Relaxed point defects in CuAsSe (Pbcn)

Each is one defect in a periodic cell, named by the atoms that it adds and removes. Nearby atoms may have rearranged, and its site needn't be the most stable one. Unless it was free, the lattice is the bulk crystal's, which may come from another functional.

One Se vacancy (As48Cu48Se47), relaxed in r2SCAN:
143
Lattice="0 -13.5713 0 11.7849 -6.7857 0 0 0 19.2654" pbc="T T T"
Se 3.912 -15.681 0.291
As 5.693 -12.369 0.312
Se 1.951 -12.3 0.277
As 0.188 -8.976 0.319
Se 3.917 -8.913 0.283
As 5.694 -5.584 0.324
Se 1.95 -5.521 0.289
As 0.193 -2.189 0.318
Cu 7.896 -9.213 0.548
Cu 7.889 -16.009 0.552
Cu 9.785 -12.606 0.575
Cu 9.774 -5.83 0.576
Cu 3.91 -15.7 2.686
Cu 1.944 -12.313 2.674
Cu 3.911 -8.919 2.684
Cu 1.944 -5.527 2.68
As 11.59 -15.952 2.817
As 6.072 -12.553 2.806
As 11.585 -9.164 2.817
As 6.07 -5.763 2.818
Se 7.852 -15.992 2.942
Se 7.857 -9.196 2.938
Se 9.826 -12.6 2.96
Se 9.821 -5.814 2.956
As 0.163 -13.584 3.549
Se 3.911 -13.433 3.479
As 5.717 -10.189 3.52
Se 1.945 -10.052 3.489
Se 3.909 -6.653 3.478
As 5.709 -3.403 3.53
Se 1.943 -3.263 3.487
As 0.165 -6.799 3.559
Cu 7.86 -13.739 3.746
Cu 9.8 -17.124 3.763
Cu 9.798 -10.337 3.764
Cu 7.858 -6.946 3.755
Cu 3.902 -13.734 5.863
Cu 1.968 -10.353 5.881
Cu 3.905 -6.939 5.866
Cu 1.963 -3.569 5.878
As 6.057 -16.974 6.077
Se 9.806 -16.834 6.147
As 11.606 -13.602 6.116
Se 7.84 -13.448 6.135
As 6.059 -10.188 6.07
Se 9.804 -10.055 6.148
As 11.598 -6.801 6.099
Se 7.84 -6.66 6.141
Se 1.954 -12.606 6.682
Se 3.933 -9.207 6.669
Se 1.959 -5.819 6.706
Se 3.929 -2.426 6.669
As 5.699 -12.561 6.796
As 0.18 -9.185 6.841
As 5.699 -5.771 6.808
As 0.177 -2.38 6.816
Cu 9.807 -12.32 6.945
Cu 7.844 -8.925 6.949
Cu 9.806 -19.095 6.954
Cu 7.844 -15.709 6.951
Cu 3.935 -9.219 9.049
Cu 1.944 -12.616 9.073
Cu 1.997 -5.855 9.104
Cu 3.886 -2.441 9.053
Se 9.813 -19.078 9.343
As 11.573 -15.816 9.338
Se 7.844 -15.702 9.342
As 6.082 -12.374 9.299
Se 9.801 -12.325 9.342
As 11.575 -8.983 9.313
Se 7.862 -8.917 9.342
As 6.089 -5.573 9.303
As 5.688 -14.791 9.947
Se 3.908 -11.464 9.88
Se 1.982 -8.125 9.91
As 5.713 -7.991 9.95
Se 3.928 -4.678 9.919
Se 1.964 -1.29 9.913
As 0.183 -4.613 9.953
As 0.197 -11.395 10.07
Cu 7.898 -17.943 10.207
Cu 9.785 -14.561 10.205
Cu 7.892 -11.16 10.206
Cu 9.787 -7.733 10.202
Cu 4.279 -11.644 12.189
Cu 1.986 -7.661 12.175
Cu 3.935 -4.657 12.316
Cu 1.92 -1.293 12.304
As 11.568 -11.2 12.445
As 6.108 -7.783 12.434
As 6.063 -14.597 12.451
As 0.192 -11.068 12.525
Se 7.891 -17.918 12.58
Se 9.776 -14.614 12.591
Se 7.851 -11.16 12.596
Se 9.845 -7.734 12.586
Se 3.886 -13.747 13.129
As 0.211 -13.455 13.111
Se 1.952 -3.548 13.113
As 5.733 -10.142 13.19
Se 3.961 -6.919 13.156
As 0.098 -6.787 13.17
As 5.737 -3.396 13.172
Cu 9.96 -16.945 13.295
Cu 7.866 -13.435 13.386
Cu 9.805 -9.983 13.381
Cu 7.897 -6.6 13.372
Cu 3.896 -13.464 15.506
Cu 3.961 -6.558 15.528
Cu 1.959 -3.241 15.493
As 11.616 -6.767 15.644
Se 9.809 -17.082 15.725
As 6.072 -16.952 15.728
As 11.575 -13.559 15.717
As 6.073 -10.149 15.731
Se 7.853 -13.696 15.781
Se 9.821 -10.292 15.771
Se 7.867 -6.913 15.768
Cu 2.002 -9.949 16.031
Se 1.929 -14.552 16.304
Se 3.928 -11.194 16.274
Se 1.965 -7.66 16.29
Se 3.923 -4.33 16.34
As 5.706 -14.599 16.447
As 0.13 -11.206 16.449
As 0.167 -4.41 16.435
As 5.712 -7.793 16.455
Cu 9.804 -14.845 16.583
Cu 7.86 -11.433 16.575
Cu 9.841 -8.021 16.564
Cu 7.874 -4.649 16.572
Cu 1.989 -14.54 18.686
Cu 3.882 -11.148 18.676
Cu 1.995 -7.764 18.683
Cu 3.886 -4.355 18.734
As 11.572 -18.183 18.942
As 6.086 -14.776 18.942
As 11.583 -11.387 18.939
As 6.089 -7.985 18.947
Se 9.819 -14.846 18.974
Se 7.866 -11.453 18.969
Se 9.828 -8.059 18.962
Se 7.865 -4.673 18.968

One Se vacancy (As48Cu48Se47, charge -2), loosely relaxed in r2SCAN:
143
Lattice="0 -13.5713 0 11.7849 -6.7857 0 0 0 19.2654" pbc="T T T"
Se 1.954 -12.312 0.283
Se 3.898 -8.92 0.343
Se 1.94 -5.523 0.278
As 0.2 -2.231 0.321
Se 3.914 -15.666 0.363
As 5.67 -12.38 0.367
As 0.198 -8.997 0.351
As 5.684 -5.584 0.361
Cu 7.89 -16.01 0.575
Cu 9.788 -12.596 0.575
Cu 7.888 -9.22 0.583
Cu 9.781 -5.828 0.569
Cu 1.852 -12.343 2.669
Cu 1.944 -5.516 2.68
Cu 3.873 -15.614 2.785
As 11.589 -9.086 2.796
Cu 3.847 -8.961 2.77
As 11.594 -15.977 2.862
As 6.016 -12.566 2.897
Se 9.823 -5.805 2.937
As 6.065 -5.746 2.864
Se 7.845 -15.972 2.964
Se 9.822 -12.571 2.963
Se 7.845 -9.192 2.974
As 0.166 -6.789 3.548
Se 3.895 -6.653 3.491
Se 1.92 -3.262 3.494
Se 3.8 -13.359 3.64
As 5.701 -10.191 3.569
Se 1.897 -10.107 3.633
As 5.683 -3.36 3.562
As 0.143 -13.6 3.667
Cu 9.778 -17.14 3.767
Cu 7.87 -13.713 3.765
Cu 9.831 -10.293 3.761
Cu 7.873 -6.929 3.774
Cu 3.946 -6.936 5.896
Cu 1.976 -3.504 5.916
As 6.032 -16.887 6.09
As 11.652 -13.632 6.077
Se 7.807 -13.396 6.139
Cu 3.164 -13.246 6.144
As 6.014 -10.204 6.114
Se 9.841 -16.862 6.153
Se 9.892 -9.998 6.151
Se 7.984 -6.637 6.16
Cu 2.034 -10.928 6.343
As 0.675 -13.111 6.409
Se 3.866 -9.242 6.671
Se 1.973 -5.768 6.674
Se 3.904 -2.286 6.68
As 5.523 -12.574 6.78
As 0.252 -9.281 6.816
As 5.79 -5.764 6.791
As 0.26 -2.188 6.806
Cu 10.127 -19.128 6.931
Cu 7.892 -15.673 6.899
Cu 9.841 -12.292 6.903
Cu 7.874 -8.935 6.907
Cu 2.022 -12.561 8.409
Cu 3.9 -9.218 9.061
Cu 2.018 -5.836 9.059
Cu 3.859 -2.398 9.062
As 6.028 -12.367 9.238
As 11.627 -8.964 9.248
Se 9.857 -19.086 9.328
As 11.618 -15.81 9.271
Se 7.855 -15.701 9.315
Se 9.839 -12.301 9.312
Se 7.863 -8.904 9.32
As 6.111 -5.569 9.286
Se 3.853 -11.506 9.828
Se 1.962 -1.142 9.833
As 5.701 -14.788 9.939
As 0.276 -11.414 9.864
Se 1.981 -8.062 9.924
As 5.707 -7.991 9.924
Se 3.945 -4.653 9.9
As 0.222 -4.59 9.929
Cu 9.805 -14.561 10.135
Cu 7.872 -11.17 10.122
Cu 9.81 -7.769 10.142
Cu 7.93 -17.942 10.199
Cu 3.91 -11.444 12.23
Cu 1.982 -1.223 12.241
Cu 1.996 -8.077 12.318
Cu 3.936 -4.659 12.301
As 11.604 -18.011 12.399
As 6.095 -14.595 12.437
As 11.608 -11.216 12.425
As 6.087 -7.817 12.424
Se 9.827 -14.561 12.535
Se 7.842 -11.181 12.525
Se 9.822 -7.788 12.548
Se 7.854 -17.956 12.589
Se 3.953 -13.697 13.102
As 0.17 -13.564 13.145
Se 1.97 -10.341 13.118
As 5.713 -10.194 13.121
Se 3.949 -6.922 13.119
As 0.189 -6.809 13.144
Se 1.978 -3.495 13.07
As 5.726 -3.393 13.17
Cu 9.83 -16.817 13.368
Cu 7.888 -13.43 13.392
Cu 9.801 -10.05 13.357
Cu 7.879 -6.66 13.388
Cu 3.911 -13.43 15.501
Cu 1.98 -10.047 15.502
Cu 3.916 -6.628 15.518
Cu 1.973 -3.252 15.475
As 6.059 -16.964 15.732
As 11.615 -13.6 15.679
As 6.055 -10.183 15.711
As 11.609 -6.791 15.705
Se 9.827 -17.111 15.762
Se 7.859 -13.716 15.786
Se 9.825 -10.327 15.76
Se 7.851 -6.944 15.782
Se 1.948 -14.564 16.302
Se 3.928 -11.179 16.328
Se 1.956 -7.782 16.31
Se 3.918 -4.374 16.349
As 0.184 -11.212 16.446
As 0.187 -4.451 16.411
As 5.696 -14.605 16.461
As 5.691 -7.831 16.463
Cu 9.826 -14.845 16.589
Cu 7.852 -11.446 16.587
Cu 9.826 -8.059 16.587
Cu 7.855 -4.673 16.576
Cu 1.988 -14.568 18.696
Cu 3.885 -11.144 18.721
Cu 1.99 -7.774 18.704
Cu 3.881 -4.336 18.757
As 11.583 -18.188 18.944
As 11.578 -11.39 18.899
Se 9.83 -14.852 18.992
As 6.084 -14.772 18.972
Se 7.844 -11.462 18.996
Se 9.83 -8.077 18.979
As 6.073 -7.996 18.981
Se 7.852 -4.675 18.974

One Se vacancy (As48Cu48Se47, charge -4), relaxed in r2SCAN:
143
Lattice="0 -13.5713 0 11.7849 -6.7857 0 0 0 19.2654" pbc="T T T"
Se 3.92 -15.686 0.278
As 5.684 -12.363 0.283
Se 1.939 -12.288 0.302
As 0.199 -9.03 0.327
Se 3.927 -8.908 0.29
As 5.701 -5.583 0.298
Se 1.969 -5.533 0.272
As 0.197 -2.193 0.287
Cu 7.896 -15.997 0.506
Cu 9.794 -12.592 0.516
Cu 7.909 -9.207 0.492
Cu 9.854 -5.787 0.573
Cu 3.908 -15.704 2.682
Cu 1.937 -12.312 2.687
Cu 3.895 -8.904 2.687
Cu 1.93 -5.534 2.678
As 11.581 -15.917 2.815
As 6.067 -12.534 2.805
As 11.59 -9.158 2.796
As 6.071 -5.751 2.806
Se 7.841 -15.97 2.92
Se 9.82 -12.58 2.924
Se 7.838 -9.202 2.907
Se 9.824 -5.801 2.964
As 0.16 -13.587 3.546
Se 3.908 -13.431 3.487
As 5.691 -10.176 3.535
Se 1.935 -10.039 3.512
Se 3.906 -6.636 3.502
As 5.708 -3.398 3.541
Se 1.94 -3.267 3.509
As 0.154 -6.798 3.561
Cu 7.856 -6.947 3.734
Cu 9.795 -17.09 3.765
Cu 7.86 -13.71 3.756
Cu 9.794 -10.315 3.757
Cu 3.888 -13.686 5.887
Cu 1.951 -10.322 5.918
Cu 3.885 -6.915 5.902
Cu 1.952 -3.549 5.924
As 6.047 -16.958 6.109
As 11.595 -13.581 6.144
As 6.033 -10.171 6.101
Se 9.791 -10.031 6.145
As 11.599 -6.783 6.117
Se 7.819 -6.635 6.123
Se 9.811 -16.799 6.158
Se 7.821 -13.423 6.155
Se 1.941 -12.579 6.735
Se 3.91 -9.181 6.728
Se 3.916 -2.39 6.691
Se 1.941 -5.809 6.778
As 5.685 -5.754 6.847
Cu 9.803 -19.085 6.93
As 5.671 -12.526 6.859
As 0.188 -9.125 6.871
As 0.164 -2.355 6.853
Cu 7.834 -15.695 6.972
Cu 9.795 -12.302 6.959
Cu 7.821 -8.901 6.952
Cu 3.823 -9.235 9.136
Cu 3.861 -2.382 9.086
Cu 1.863 -12.472 9.152
Cu 1.986 -5.892 9.207
Se 9.802 -19.105 9.296
As 11.555 -8.961 9.35
Se 7.8 -8.925 9.333
As 11.568 -15.873 9.372
Se 7.814 -15.702 9.368
As 6.003 -12.317 9.381
Se 9.788 -12.3 9.355
As 6.067 -5.579 9.36
Se 3.906 -4.639 9.93
Se 1.93 -1.23 9.914
As 5.667 -14.745 9.999
As 5.654 -8.008 9.989
As 0.179 -4.604 9.997
Cu 9.786 -14.566 10.135
Se 3.83 -11.436 10.063
Se 1.913 -8.122 10.086
Cu 7.903 -17.973 10.217
As 0.115 -11.35 10.227
Cu 7.869 -11.161 10.217
Cu 9.724 -7.735 10.205
Cu 3.969 -4.61 12.34
Cu 1.839 -1.133 12.358
Se 9.888 -14.613 12.532
As 6.039 -14.548 12.475
As 11.627 -11.302 12.488
Se 9.778 -7.938 12.549
As 6.025 -7.846 12.502
Se 8.057 -17.947 12.595
Se 7.773 -11.195 12.586
Cu 2.13 -8.603 12.619
Cu 3.246 -10.965 12.684
As 0.066 -13.312 13.046
As 0.874 -10.652 13.005
Se 3.837 -13.594 13.089
Se 3.878 -6.919 13.089
Se 1.977 -3.45 13.071
As 5.85 -3.423 13.137
As 5.508 -10.228 13.171
As 0.286 -6.936 13.151
Cu 10.203 -16.837 13.348
Cu 7.938 -13.463 13.312
Cu 9.788 -10.145 13.346
Cu 7.896 -6.677 13.303
Cu 2.116 -9.994 14.93
Cu 3.903 -13.435 15.487
As 11.686 -6.793 15.493
Cu 3.904 -6.671 15.5
Cu 2.008 -3.286 15.472
Se 9.96 -17.176 15.719
As 6.129 -16.976 15.698
Se 7.916 -13.757 15.739
As 11.638 -13.645 15.666
As 6.045 -10.208 15.658
Se 7.878 -6.942 15.734
Se 9.858 -10.313 15.758
As 0.399 -11.252 16.218
Se 1.97 -14.61 16.307
Se 3.887 -11.136 16.275
Se 1.968 -7.852 16.297
Se 3.98 -4.407 16.296
As 5.723 -14.601 16.388
As 5.718 -7.835 16.409
As 0.209 -4.47 16.382
Cu 9.86 -14.927 16.548
Cu 7.871 -11.467 16.492
Cu 9.898 -8 16.493
Cu 7.947 -4.678 16.563
Cu 1.991 -14.519 18.684
Cu 3.867 -11.143 18.678
Cu 1.988 -7.794 18.685
Cu 3.894 -4.356 18.684
As 11.598 -18.132 18.86
As 6.092 -14.769 18.901
Se 7.862 -11.455 18.913
As 11.612 -11.397 18.884
As 6.094 -7.984 18.909
Se 9.846 -8.034 18.923
Se 9.847 -14.853 18.952
Se 7.892 -4.686 18.97

One Se vacancy (As48Cu48Se47, charge -3, atomic moments summing to 0.6 μB), relaxed in r2SCAN:
143
Lattice="0 -13.5713 0 11.7849 -6.7857 0 0 0 19.2654" pbc="T T T"
Se 3.924 -15.696 0.282
As 5.689 -12.366 0.287
Se 1.954 -12.295 0.297
As 0.204 -9.019 0.323
Se 3.933 -8.911 0.289
As 5.703 -5.587 0.3
Se 1.973 -5.541 0.27
As 0.2 -2.198 0.294
Cu 7.9 -16.004 0.514
Cu 9.798 -12.599 0.548
Cu 7.909 -9.221 0.501
Cu 9.852 -5.798 0.539
Cu 3.908 -15.704 2.685
Cu 1.941 -12.313 2.687
Cu 3.901 -8.911 2.686
Cu 1.934 -5.534 2.676
As 11.586 -15.934 2.815
As 6.065 -12.538 2.808
As 11.59 -9.164 2.796
As 6.072 -5.757 2.805
Se 7.843 -15.976 2.922
Se 9.818 -12.588 2.946
Se 7.841 -9.206 2.912
Se 9.832 -5.802 2.936
As 0.162 -13.59 3.537
Se 3.909 -13.433 3.487
As 5.695 -10.179 3.542
Se 1.94 -10.044 3.51
Se 3.907 -6.641 3.493
As 5.708 -3.401 3.536
Se 1.941 -3.27 3.503
As 0.157 -6.802 3.551
Cu 7.866 -6.945 3.72
Cu 9.796 -17.102 3.763
Cu 7.851 -13.721 3.758
Cu 9.796 -10.32 3.761
Cu 3.886 -13.696 5.885
Cu 1.952 -10.329 5.912
Cu 3.884 -6.919 5.887
Cu 1.949 -3.556 5.913
As 6.049 -16.966 6.097
As 11.59 -13.594 6.129
As 6.029 -10.171 6.108
Se 9.794 -10.036 6.148
As 11.599 -6.787 6.105
Se 7.815 -6.65 6.11
Se 9.81 -16.794 6.151
Se 7.816 -13.421 6.155
Se 1.939 -12.587 6.728
Se 3.905 -9.18 6.727
Se 3.92 -2.401 6.678
Se 1.935 -5.818 6.759
As 5.685 -5.762 6.832
As 0.165 -2.358 6.848
Cu 9.795 -19.086 6.891
As 5.667 -12.53 6.855
As 0.189 -9.134 6.866
Cu 7.83 -15.695 6.964
Cu 9.796 -12.307 6.956
Cu 7.826 -8.909 6.956
Cu 1.862 -12.48 9.146
Cu 3.822 -9.227 9.135
Cu 3.865 -2.398 9.071
Cu 1.982 -5.897 9.181
Se 9.786 -19.099 9.263
As 11.56 -8.963 9.346
Se 7.818 -8.918 9.344
As 6.068 -5.577 9.345
As 11.562 -15.873 9.37
Se 7.816 -15.7 9.361
As 5.997 -12.312 9.375
Se 9.785 -12.3 9.356
Se 3.902 -4.651 9.923
Se 1.941 -1.237 9.904
As 5.668 -14.747 9.983
As 5.662 -8.004 9.975
As 0.178 -4.606 9.987
Cu 9.784 -14.564 10.145
Se 3.825 -11.433 10.056
Se 1.907 -8.125 10.09
Cu 7.9 -17.967 10.21
As 0.101 -11.357 10.201
Cu 7.866 -11.16 10.217
Cu 9.744 -7.713 10.205
Cu 3.969 -4.619 12.328
Cu 1.914 -1.193 12.334
Se 9.862 -14.582 12.547
As 6.035 -14.532 12.467
As 11.613 -11.274 12.48
As 6.031 -7.823 12.486
Se 8.034 -17.922 12.589
Se 7.767 -11.16 12.595
Cu 2.108 -8.588 12.618
Se 9.83 -7.838 12.562
Cu 3.25 -10.983 12.671
As 0.85 -10.658 12.95
Se 3.865 -13.591 13.1
As 0.18 -13.366 13.099
Se 3.878 -6.925 13.095
Se 1.973 -3.479 13.091
As 5.837 -3.407 13.14
As 5.537 -10.19 13.175
As 0.254 -6.909 13.163
Cu 7.895 -6.646 13.308
Cu 10.198 -16.808 13.367
Cu 7.905 -13.427 13.354
Cu 9.783 -10.074 13.359
Cu 2.064 -10.001 14.915
Cu 3.914 -13.429 15.498
As 11.688 -6.813 15.545
Cu 3.905 -6.665 15.503
Cu 2.004 -3.285 15.488
Se 9.934 -17.169 15.731
As 6.12 -16.971 15.701
As 11.634 -13.638 15.685
As 6.04 -10.204 15.679
Se 7.871 -6.942 15.734
Se 7.91 -13.75 15.762
Se 9.851 -10.318 15.762
Se 1.986 -14.606 16.313
As 0.36 -11.243 16.252
Se 3.873 -11.128 16.266
Se 1.967 -7.856 16.285
Se 3.974 -4.404 16.297
As 5.724 -14.601 16.406
As 5.714 -7.83 16.418
As 0.203 -4.462 16.401
Cu 7.867 -11.46 16.517
Cu 9.879 -8.008 16.505
Cu 9.858 -14.918 16.567
Cu 7.927 -4.682 16.564
Cu 1.999 -14.528 18.69
Cu 3.878 -11.144 18.673
Cu 1.996 -7.798 18.676
Cu 3.896 -4.364 18.686
As 11.617 -18.147 18.852
As 6.093 -14.774 18.914
Se 7.869 -11.465 18.93
As 11.611 -11.403 18.902
As 6.099 -7.99 18.917
Se 9.845 -8.049 18.926
Se 9.848 -14.853 18.965
Se 7.887 -4.685 18.965

One Se vacancy (As48Cu48Se47, charge -1, atomic moments summing to 0.6 μB), relaxed in r2SCAN:
143
Lattice="0 -13.5713 0 11.7849 -6.7857 0 0 0 19.2654" pbc="T T T"
Se 1.965 -5.559 0.25
Se 3.928 -15.712 0.29
As 5.689 -12.361 0.286
Se 1.975 -12.306 0.284
As 0.215 -8.989 0.3
Se 3.93 -8.913 0.285
As 5.71 -5.589 0.317
As 0.207 -2.201 0.315
Cu 7.895 -15.998 0.541
Cu 7.901 -9.223 0.539
Cu 9.838 -5.805 0.53
Cu 9.786 -12.612 0.569
Cu 3.911 -15.706 2.689
Cu 1.948 -12.312 2.681
Cu 3.909 -8.908 2.686
Cu 1.946 -5.53 2.655
As 11.594 -15.948 2.803
As 6.06 -12.534 2.801
As 11.59 -9.165 2.816
As 6.081 -5.762 2.82
Se 7.85 -15.972 2.941
Se 7.85 -9.192 2.938
Se 9.836 -5.8 2.926
Se 9.817 -12.594 2.959
Se 3.912 -13.437 3.483
As 5.706 -10.174 3.545
Se 1.946 -10.047 3.491
As 0.163 -6.795 3.543
Se 3.912 -6.641 3.484
As 5.714 -3.401 3.536
Se 1.945 -3.275 3.492
As 0.166 -13.581 3.553
Cu 9.799 -17.111 3.766
Cu 7.843 -13.718 3.766
Cu 9.796 -10.329 3.768
Cu 7.879 -6.935 3.756
Cu 3.902 -13.72 5.872
Cu 1.967 -10.334 5.883
Cu 3.901 -6.909 5.876
Cu 1.963 -3.569 5.894
As 6.058 -16.964 6.093
As 11.605 -13.588 6.116
As 6.039 -10.166 6.108
As 11.606 -6.79 6.112
Se 9.812 -16.807 6.159
Se 7.802 -13.417 6.164
Se 9.802 -10.042 6.155
Se 7.839 -6.647 6.151
Se 1.961 -12.587 6.694
Se 3.912 -9.176 6.694
Se 3.927 -2.415 6.68
As 0.196 -9.146 6.84
Se 1.952 -5.818 6.751
As 5.7 -5.757 6.834
As 0.176 -2.371 6.833
Cu 9.809 -19.077 6.946
As 5.657 -12.522 6.855
Cu 9.797 -12.313 6.947
Cu 7.838 -15.689 6.964
Cu 7.84 -8.911 6.966
Cu 1.956 -12.534 9.081
Cu 3.839 -9.2 9.081
Cu 3.874 -2.419 9.069
Cu 1.996 -5.877 9.162
Se 9.816 -19.057 9.339
As 11.592 -15.815 9.339
Se 9.788 -12.309 9.347
As 11.582 -8.967 9.334
As 6.081 -5.574 9.343
Se 7.817 -15.677 9.361
As 6.018 -12.313 9.38
Se 7.853 -8.888 9.363
Se 3.921 -4.662 9.943
Se 1.962 -1.245 9.917
As 5.66 -14.749 9.979
Se 3.855 -11.405 10.031
As 5.678 -7.998 9.958
As 0.175 -4.609 9.975
As 0.203 -11.336 10.079
Se 1.937 -8.11 10.085
Cu 7.894 -17.933 10.22
Cu 9.786 -14.562 10.167
Cu 7.883 -11.144 10.206
Cu 9.789 -7.703 10.211
Cu 1.99 -1.257 12.325
Cu 3.956 -4.66 12.355
As 6.035 -14.521 12.463
As 11.6 -11.247 12.461
As 6.026 -7.803 12.466
Se 7.987 -17.897 12.597
Se 9.83 -14.585 12.561
Se 7.756 -11.134 12.589
Cu 3.221 -11.043 12.613
Cu 2.031 -8.639 12.553
Se 9.896 -7.718 12.587
As 0.714 -10.761 12.776
Se 3.881 -13.577 13.118
Se 3.846 -6.986 13.101
Se 1.965 -3.51 13.115
As 0.275 -13.464 13.2
As 5.561 -10.153 13.187
As 0.203 -6.885 13.161
As 5.797 -3.39 13.174
Cu 7.885 -6.624 13.33
Cu 10.17 -16.824 13.371
Cu 7.893 -13.409 13.371
Cu 9.776 -10.009 13.351
Cu 1.966 -10.032 14.818
Cu 3.916 -13.4 15.517
Cu 3.891 -6.666 15.5
Cu 1.997 -3.28 15.502
Se 9.887 -17.161 15.738
As 6.091 -16.966 15.723
As 11.609 -13.621 15.687
As 6.003 -10.198 15.699
Se 7.87 -6.945 15.746
As 11.67 -6.836 15.655
Se 7.889 -13.743 15.773
Se 9.827 -10.331 15.755
Se 3.808 -11.098 16.223
Se 1.934 -7.888 16.217
Se 1.995 -14.599 16.325
As 0.283 -11.23 16.305
Se 3.952 -4.41 16.306
As 5.713 -14.595 16.428
As 5.71 -7.823 16.429
As 0.187 -4.445 16.417
Cu 7.833 -11.459 16.539
Cu 9.839 -14.907 16.572
Cu 9.846 -8.053 16.557
Cu 7.895 -4.685 16.57
Cu 3.876 -11.14 18.639
Cu 2.015 -7.799 18.607
Cu 2.011 -14.547 18.698
Cu 3.9 -4.377 18.698
As 11.641 -18.169 18.85
As 6.086 -14.773 18.926
Se 7.869 -11.46 18.946
As 11.596 -11.407 18.922
As 6.096 -7.994 18.925
Se 9.842 -14.855 18.967
Se 9.843 -8.068 18.961
Se 7.882 -4.672 18.971

One Se vacancy (As48Cu48Se47), relaxed in HSE06:
143
Lattice="0 -13.5713 0 11.7849 -6.7857 0 0 0 19.2654" pbc="T T T"
Se 3.93 -15.655 0.246
Se 1.931 -12.264 0.23
Se 3.934 -8.882 0.229
Se 1.938 -5.484 0.242
As 5.704 -12.378 0.317
As 0.177 -8.989 0.32
As 5.705 -5.589 0.327
As 0.178 -2.2 0.328
Cu 7.874 -16.032 0.605
Cu 9.793 -12.63 0.615
Cu 7.883 -9.236 0.602
Cu 9.781 -5.853 0.618
Cu 3.928 -15.7 2.645
Cu 1.936 -12.315 2.628
Cu 3.929 -8.921 2.632
Cu 1.937 -5.531 2.638
As 11.6 -15.982 2.798
As 6.065 -12.58 2.79
As 11.594 -9.195 2.803
As 6.065 -5.794 2.801
Se 7.825 -16.056 2.999
Se 9.85 -12.667 3.011
Se 7.827 -9.264 2.996
Se 9.845 -5.878 3.01
Se 3.934 -13.419 3.439
Se 1.934 -10.038 3.447
Se 3.933 -6.644 3.439
As 5.723 -10.243 3.538
As 5.718 -3.458 3.547
Se 1.931 -3.252 3.451
As 0.159 -13.64 3.559
As 0.16 -6.859 3.57
Cu 9.814 -17.175 3.811
Cu 7.848 -13.788 3.797
Cu 9.809 -10.392 3.809
Cu 7.847 -6.999 3.806
Cu 3.915 -13.791 5.814
Cu 1.954 -10.406 5.83
Cu 3.916 -6.993 5.818
Cu 1.954 -3.624 5.832
As 6.052 -17.034 6.067
As 11.612 -13.66 6.099
As 6.051 -10.246 6.062
As 11.609 -6.854 6.083
Se 9.834 -16.822 6.188
Se 7.822 -13.432 6.178
Se 9.827 -10.045 6.184
Se 7.834 -6.647 6.186
Se 1.934 -12.674 6.63
Se 3.953 -9.272 6.612
Se 3.953 -2.491 6.616
Se 1.928 -5.89 6.651
As 5.699 -12.587 6.817
As 5.71 -5.803 6.821
As 0.171 -2.407 6.827
As 0.178 -9.209 6.862
Cu 9.829 -19.097 7.009
Cu 7.836 -15.713 6.989
Cu 9.824 -12.321 6.988
Cu 7.836 -8.93 6.993
Cu 1.935 -12.636 9.028
Cu 3.934 -9.251 9.005
Cu 3.895 -2.467 9.011
Cu 1.978 -5.9 9.053
As 11.59 -15.829 9.345
As 6.067 -12.384 9.297
As 11.587 -8.995 9.301
As 6.075 -5.585 9.293
Se 9.837 -19.038 9.399
Se 7.827 -15.671 9.382
Se 9.819 -12.289 9.386
Se 7.846 -8.883 9.387
Se 3.925 -11.497 9.865
Se 1.963 -8.168 9.914
As 5.718 -7.982 9.943
Se 3.936 -4.716 9.877
Se 1.943 -1.324 9.864
As 5.699 -14.779 9.952
As 0.171 -4.604 9.953
As 0.192 -11.391 10.069
Cu 7.886 -17.923 10.25
Cu 9.795 -14.535 10.245
Cu 7.878 -11.133 10.249
Cu 9.802 -7.704 10.246
Cu 4.251 -11.599 12.21
Cu 1.96 -7.7 12.203
Cu 3.951 -4.657 12.273
Cu 1.892 -1.296 12.258
As 6.052 -14.562 12.428
As 11.577 -11.161 12.421
As 6.103 -7.755 12.411
As 0.226 -11.036 12.512
Se 7.854 -17.852 12.634
Se 9.801 -14.543 12.642
Se 7.83 -11.093 12.648
Se 9.879 -7.656 12.635
Se 3.901 -13.766 13.084
As 0.207 -13.405 13.127
Se 3.986 -6.936 13.122
Se 1.934 -3.568 13.069
As 5.751 -10.077 13.205
As 0.074 -6.718 13.193
As 5.744 -3.332 13.184
Cu 9.987 -16.907 13.304
Cu 7.85 -13.379 13.43
Cu 9.82 -9.92 13.422
Cu 7.889 -6.548 13.418
Cu 1.948 -3.179 15.437
Cu 3.914 -13.425 15.455
Cu 3.976 -6.502 15.473
As 11.619 -6.713 15.631
Se 9.819 -17.097 15.741
As 6.068 -16.894 15.707
As 11.575 -13.494 15.712
As 6.06 -10.09 15.72
Se 7.842 -13.704 15.815
Se 9.832 -10.308 15.802
Se 7.838 -6.929 15.798
Cu 2.004 -9.896 16.017
Se 3.966 -11.139 16.218
Se 1.943 -7.586 16.229
Se 1.908 -14.484 16.255
Se 3.949 -4.258 16.266
As 5.723 -14.568 16.465
As 0.113 -11.18 16.46
As 5.715 -7.759 16.477
As 0.162 -4.37 16.452
Cu 9.817 -14.852 16.622
Cu 7.841 -11.428 16.617
Cu 9.845 -8.021 16.599
Cu 7.859 -4.65 16.605
Cu 1.977 -14.516 18.648
Cu 3.893 -11.128 18.633
Cu 1.982 -7.734 18.636
Cu 3.901 -4.332 18.662
As 11.579 -18.169 18.933
As 6.072 -14.768 18.939
As 11.593 -11.376 18.93
As 6.074 -7.975 18.945
Se 9.833 -14.88 19.016
Se 7.843 -11.483 19.013
Se 9.839 -8.091 18.998
Se 7.842 -4.702 19.004
